Relaxed structures from a DFT study of Zn on Ga's site in GaAlAs2 (P-4m2)

They can include metastable forms and reference structures, such as a clean host or a free molecule. Learned potentials proposed many of the starting structures, and made any amorphous part.

A periodic cell (Al12As24Ga11Zn, charge -1), relaxed in r2SCAN:
48
Lattice="-4.0142 -8.0284 -5.6691 4.0142 -8.0284 5.6691 -8.0284 4.0142 5.6691" pbc="T T T"
Al -2.033 -10.055 -2.846
Al -5.991 -6.005 -2.85
Al -2.032 -5.998 -2.841
As -1.999 -12.057 -1.429
As -6.021 -8.027 -1.44
As -2.007 -8.027 -1.449
As -6.02 -4.008 -1.421
As -1.99 -4.001 -1.421
Ga -0.007 -12.07 0.026
Ga -4.009 -8.028 -0.016
Ga -0.01 -8.027 -0.012
Ga -8.047 -4.01 -0.025
Ga -4.004 -4.003 -0.007
Ga 0.004 -3.993 0.03
As 0.006 -14.074 1.409
As -4.012 -10.033 1.408
As -0.001 -10.035 1.405
As -8.037 -6.017 1.417
As -4.018 -6.02 1.414
As -0.003 -6.026 1.413
As -8.038 -2.009 1.423
As -4.004 -2.001 1.424
As 0.003 -1.983 1.407
Al -6.009 -10.06 2.841
Al -2.004 -10.035 2.827
Al 1.992 -10.012 2.842
Al 1.994 -6.053 2.843
Al -6.028 -6.025 2.831
Al -2.009 -6.025 2.832
Al -6.021 -1.998 2.827
Al -1.976 -2.019 2.824
As -6.036 -8.034 4.239
As -2.017 -8.032 4.244
As -6.02 -4.011 4.238
As -2.018 -4.02 4.248
As -6.027 0.008 4.24
As -6.04 -12.042 4.252
As 2.035 -8.034 4.252
Ga 0.025 -8.035 5.635
Zn -8.024 -12.041 5.665
Ga -4.027 -8.028 5.667
Ga -4.018 -4.022 5.684
Ga 0.006 -4.024 5.662
Ga -4.013 0.001 5.662
As -4.014 -6.031 7.106
As 0.014 -6.036 7.081
As -4.015 -2.005 7.096
Al -1.984 -5.995 8.508

A periodic cell (Al24As48Ga23Zn, charge -1), relaxed in r2SCAN:
96
Lattice="8.0284 0 -11.3381 4.0142 12.0426 -5.6691 8.0284 4.0142 11.3381" pbc="T T T"
Al 10.063 10.023 -14.185
As 10.031 8.025 -12.757
As 10.037 12.042 -12.774
As 14.044 12.041 -12.771
Ga 8.03 3.992 -11.302
Ga 8.031 8.027 -11.334
Ga 12.043 8.024 -11.341
Ga 8.042 12.041 -11.34
Ga 12.038 12.041 -11.348
As 8.029 1.994 -9.917
As 8.026 6.027 -9.914
As 12.041 6.017 -9.913
As 8.031 10.033 -9.921
As 12.048 10.033 -9.919
As 16.057 14.042 -9.921
Al 6.048 2.019 -8.514
Al 10.01 2.017 -8.514
Al 6.025 6.032 -8.495
Al 10.031 6.024 -8.5
Al 10.038 10.044 -8.508
Al 14.054 10.036 -8.502
Al 6.034 10.063 -8.491
As 6.017 4.02 -7.089
As 10.041 4.016 -7.087
As 6.013 8.04 -7.088
As 10.031 8.038 -7.094
As 14.051 8.027 -7.086
As 6.011 12.042 -7.085
As 10.044 12.044 -7.083
As 14.065 12.046 -7.09
Ga 4.019 4.016 -5.666
Ga 8.027 4.018 -5.672
Ga 12.038 4.019 -5.659
Ga 8.019 8.038 -5.671
Ga 12.035 8.028 -5.671
Ga 8.008 12.042 -5.693
Ga 12.053 12.043 -5.673
Ga 16.074 12.045 -5.662
Ga 4.018 8.048 -5.635
As 4.016 2.009 -4.254
As 8.028 2.007 -4.251
As 4.015 10.046 -4.25
As 4.012 6.015 -4.244
As 8.022 6.026 -4.247
As 12.043 6.031 -4.244
As 8.024 10.041 -4.245
As 12.043 10.035 -4.246
As 16.058 10.032 -4.241
As 12.045 14.048 -4.245
As 16.064 14.056 -4.248
Al 2.021 1.979 -2.821
Al 6.021 2.002 -2.837
Al 10.036 2.011 -2.839
Al 2.011 6.012 -2.824
Al 6.016 6.018 -2.829
Al 10.031 6.02 -2.836
Al 14.042 5.997 -2.816
Al 5.995 10.025 -2.847
Al 10.031 10.034 -2.836
Al 14.05 10.028 -2.826
Al 14.059 14.049 -2.836
As 1.996 4.004 -1.419
As 6.011 4.008 -1.419
As 10.026 4.015 -1.419
As 14.061 4.013 -1.416
As 6.03 8.027 -1.416
As 10.039 8.026 -1.418
As 14.06 8.022 -1.416
As 10.036 12.044 -1.422
As 14.048 12.043 -1.419
Zn 0.003 0 0.002
Ga 3.999 4.004 0.002
Ga 8.02 4.011 -0.003
Ga 12.06 4.014 -0.029
Ga 8.031 8.021 0.006
Ga 12.052 8.022 0.004
Ga 8.017 12.044 -0.011
Ga 12.041 12.046 0.009
As 4.01 1.999 1.425
As 8.033 6.014 1.43
As 12.051 6.013 1.422
As 8.031 10.037 1.421
As 12.045 10.033 1.427
As 12.044 14.05 1.433
Al 6.017 2.01 2.833
Al 6.021 6.019 2.839
Al 10.048 6.019 2.836
Al 10.037 10.044 2.841
Al 10.027 14.075 2.847
As 10.037 8.03 4.249
As 6.021 4.015 4.257
As 10.041 4.013 4.251
As 10.048 12.05 4.251
Ga 8.034 4.014 5.68
Ga 8.032 8.02 5.679
As 8.03 6.019 7.105

A periodic cell (Al12As24Ga11Zn, charge -1), relaxed in HSE06:
48
Lattice="-4.0142 -8.0284 -5.6691 4.0142 -8.0284 5.6691 -8.0284 4.0142 5.6691" pbc="T T T"
Al -2.027 -10.054 -2.844
Al -5.994 -6.006 -2.847
Al -2.027 -6 -2.842
As -2.001 -12.055 -1.428
As -6.022 -8.027 -1.439
As -2.006 -8.027 -1.445
As -6.016 -4.008 -1.422
As -1.997 -4.004 -1.423
Ga -0.006 -12.064 0.023
Ga -4.011 -8.026 -0.016
Ga -0.011 -8.029 -0.005
Zn -12.039 -4.016 0
Ga -8.044 -4.009 -0.027
Ga -4.005 -4.004 -0.003
Ga 0.001 -3.993 0.024
As 0.006 -14.054 1.421
As -4.01 -10.032 1.405
As -0.001 -10.036 1.41
As -8.033 -6.016 1.415
As -4.015 -6.021 1.416
As -0.004 -6.022 1.409
As -8.031 -2.012 1.423
As -4.009 -1.999 1.42
As 0.002 -2.005 1.424
Al -6.006 -10.057 2.838
Al -2.006 -10.035 2.828
Al 1.996 -10.014 2.841
Al -6.027 -6.026 2.83
Al -2.006 -6.027 2.832
Al 1.993 -6.048 2.841
Al -6.019 -1.999 2.83
Al -1.984 -2.02 2.826
As -6.025 -12.043 4.236
As -6.03 -8.033 4.24
As -2.019 -8.032 4.243
As 2.016 -8.033 4.24
As -6.025 -4.014 4.238
As -2.014 -4.022 4.247
As -6.022 0.005 4.243
Ga 0.019 -8.03 5.636
Ga -4.025 -8.03 5.671
Ga -4.018 -4.017 5.677
Ga 0.006 -4.026 5.666
Ga -4.011 -0.002 5.667
As -4.014 -6.024 7.096
As 0.01 -6.035 7.085
As -4.014 -2.008 7.096
Al -1.989 -6.001 8.507

A periodic cell (Al12As24Ga11Zn, net moment 1 μB), relaxed in HSE06:
48
Lattice="-4.0142 -8.0284 -5.6691 4.0142 -8.0284 5.6691 -8.0284 4.0142 5.6691" pbc="T T T"
Al -2.016 -10.043 -2.842
Al -6.005 -6.006 -2.843
Al -2.016 -5.999 -2.842
As -2.006 -12.055 -1.425
As -6.026 -8.023 -1.426
As -2.005 -8.021 -1.432
As -6.014 -3.999 -1.417
As -2.002 -3.991 -1.418
Ga -8.027 -8.023 0
Ga -4.013 -8.02 -0.017
Ga -8.038 -4.005 -0.03
Ga -4.007 -4 -0.003
As 0.004 -14.046 1.44
As -4.012 -10.028 1.406
As -0.002 -10.036 1.415
As -8.031 -6.009 1.421
As -4.017 -6.017 1.419
As -0.004 -6.015 1.415
As -8.028 -2.003 1.427
As -4.011 -1.992 1.425
As 0.001 -1.997 1.443
Al -6.006 -10.054 2.83
Al -2.01 -10.031 2.82
Al 2.001 -10.008 2.827
Al -6.026 -6.018 2.826
Al -2.01 -6.019 2.826
Al 1.998 -6.043 2.829
Al -6.018 -1.994 2.827
Al -1.994 -2.011 2.83
As -6.024 -8.03 4.24
As -2.018 -8.026 4.243
As -6.021 -4.008 4.243
As -6.02 0.014 4.248
As -6.024 -12.036 4.251
As 2.013 -8.027 4.251
As -2.011 -4.02 4.251
Ga 0.012 -8.026 5.632
Ga -8.03 -8.048 5.665
Ga -4.02 -8.025 5.663
Ga -8.032 -4.009 5.652
Ga -4.015 -4.01 5.67
Ga 0.005 -4.02 5.662
Ga -8.025 0.031 5.672
As -4.011 -6.019 7.096
As 0.008 -6.029 7.088
As -4.012 -2.006 7.099
Al -1.99 -5.994 8.5
Zn -4.01 -4.014 11.321

A periodic cell (Al12As24Ga11Zn, charge -1), relaxed in DD-RSH-CAM:
48
Lattice="-4.0142 -8.0284 -5.6691 4.0142 -8.0284 5.6691 -8.0284 4.0142 5.6691" pbc="T T T"
Al -2.027 -10.056 -2.841
Al -5.997 -6.004 -2.845
Al -2.024 -5.998 -2.839
As -2.007 -8.026 -1.451
As -1.998 -12.056 -1.432
As -6.021 -8.027 -1.443
As -6.018 -4.006 -1.426
As -1.994 -4.002 -1.426
Ga -0.005 -12.064 0.025
Ga -4.01 -8.027 -0.016
Ga -0.011 -8.027 -0.009
Zn -12.039 -4.015 -0.001
Ga -8.043 -4.011 -0.024
Ga -4.005 -4.002 -0.004
Ga 0.003 -3.996 0.025
As 0.006 -14.05 1.435
As -4.009 -10.033 1.411
As -0.003 -10.033 1.411
As -8.033 -6.018 1.424
As -4.015 -6.02 1.418
As -0.006 -6.025 1.416
As -8.032 -2.009 1.425
As -4.009 -2.001 1.429
As 0.002 -2.01 1.433
Al -6.007 -10.055 2.835
Al -2.004 -10.034 2.828
Al 1.992 -10.016 2.838
Al -6.025 -6.025 2.83
Al -2.009 -6.027 2.832
Al 1.993 -6.047 2.838
Al -6.021 -2 2.83
Al -1.984 -2.021 2.829
As -6.017 -12.042 4.226
As -6.033 -8.033 4.233
As -2.019 -8.032 4.239
As 2.009 -8.033 4.228
As -6.022 -4.014 4.234
As -2.017 -4.024 4.244
As -6.024 0.005 4.236
Ga 0.017 -8.033 5.637
Ga -4.027 -8.028 5.669
Ga -4.019 -4.02 5.681
Ga 0.006 -4.025 5.664
Ga -4.012 0.001 5.664
As -4.015 -6.028 7.104
As 0.011 -6.034 7.085
As -4.015 -2.005 7.097
Al -1.986 -6.002 8.505

A periodic cell (Al12As24Ga11Zn, net moment 1 μB), relaxed in DD-RSH-CAM:
48
Lattice="-4.0142 -8.0284 -5.6691 4.0142 -8.0284 5.6691 -8.0284 4.0142 5.6691" pbc="T T T"
Al -2.016 -10.045 -2.839
Al -6.009 -6.004 -2.84
Al -2.012 -5.997 -2.839
As -2.003 -12.057 -1.429
As -6.025 -8.022 -1.43
As -2.006 -8.021 -1.439
As -6.014 -3.997 -1.422
As -1.999 -3.989 -1.422
Ga -8.028 -8.021 -0.002
Ga -4.012 -8.021 -0.017
Ga -8.036 -4.007 -0.028
Ga -4.006 -3.998 -0.005
As -4.011 -10.029 1.412
As -0.004 -10.034 1.416
As -8.031 -6.011 1.43
As -4.018 -6.015 1.421
As -0.006 -6.017 1.422
As -8.028 -2.001 1.43
As -4.011 -1.994 1.433
As 0.004 -14.04 1.455
As 0 -2.004 1.453
Al -6.006 -10.053 2.827
Al -2.008 -10.031 2.82
Al 1.997 -10.009 2.825
Al -6.024 -6.017 2.827
Al -2.012 -6.019 2.826
Al 1.997 -6.042 2.827
Al -6.02 -1.995 2.828
Al -1.994 -2.013 2.834
As -6.016 -12.035 4.24
As -6.026 -8.03 4.233
As -2.018 -8.026 4.237
As 2.005 -8.027 4.239
As -6.018 -4.008 4.238
As -2.014 -4.022 4.247
As -6.021 0.014 4.24
Ga 0.01 -8.028 5.632
Ga -8.032 -4.007 5.649
Ga -8.029 -8.049 5.666
Ga -4.022 -8.024 5.661
Ga -4.015 -4.013 5.673
Ga 0.005 -4.019 5.659
Ga -8.024 0.028 5.673
As -4.011 -6.022 7.105
As 0.009 -6.028 7.089
As -4.012 -2.003 7.101
Al -1.987 -5.994 8.498
Zn -4.011 -4.013 11.322
